Relaxed structures from a DFT study of gaseous Ta(NtBu)Cl3; name: (tert-butylimido)trichlorotantalum

They can include metastable forms and fragments. An ion may have rearranged or come apart. Learned potentials proposed many of the starting structures.

The neutral form of Ta(NtBu)Cl3 (4 C, 3 Cl, 9 H, 1 N and 1 Ta atoms, singlet), relaxed in ωB97X-D3(BJ):
18
pbc="F F F"
Ta 0.383 -2.564 0.594
C 1.145 1.29 0.374
C -0.077 0.502 -0.115
C -1.351 0.977 0.595
C -0.226 0.62 -1.637
N 0.128 -0.892 0.21
H 1.028 2.361 0.145
H 1.267 1.176 1.462
H 2.061 0.925 -0.116
H -2.219 0.387 0.265
H -1.542 2.038 0.37
H -1.25 0.863 1.686
H 0.678 0.247 -2.143
H -1.086 0.029 -1.987
H -0.381 1.671 -1.927
Cl 0.438 -3.705 -1.399
Cl -1.38 -3.23 1.907
Cl 2.384 -2.695 1.713

The cation of Ta(NtBu)Cl3 (4 C, 3 Cl, 9 H, 1 N and 1 Ta atoms, charge +1, doublet), relaxed in ωB97X-D3(BJ):
18
pbc="F F F"
Ta 0.341 -2.617 0.636
C 1.186 1.351 0.313
C 0.006 0.503 -0.181
C -1.292 0.859 0.661
C -0.291 0.68 -1.677
N 0.181 -0.845 0.141
H 0.971 2.415 0.137
H 1.363 1.198 1.387
H 2.099 1.087 -0.241
H -2.148 0.251 0.34
H -1.491 1.919 0.445
H -1.11 0.731 1.736
H 0.587 0.393 -2.274
H -1.15 0.066 -1.987
H -0.519 1.736 -1.882
Cl 0.687 -3.799 -1.226
Cl -1.548 -3.122 1.7
Cl 2.127 -2.806 1.971

The anion of Ta(NtBu)Cl3 (4 C, 3 Cl, 9 H, 1 N and 1 Ta atoms, charge -1, doublet), relaxed in ωB97X-D3(BJ):
18
pbc="F F F"
Ta 0.499 -2.533 0.648
C 1.119 1.495 0.336
C -0.009 0.535 -0.081
C -1.321 0.939 0.613
C -0.191 0.575 -1.607
N 0.335 -0.8 0.311
H 0.888 2.536 0.047
H 1.265 1.454 1.427
H 2.064 1.196 -0.144
H -2.122 0.237 0.336
H -1.627 1.962 0.33
H -1.198 0.893 1.706
H 0.741 0.266 -2.106
H -0.98 -0.131 -1.909
H -0.463 1.588 -1.955
Cl 0.015 -3.778 -1.359
Cl -1.533 -3.384 1.631
Cl 2.519 -3.051 1.775
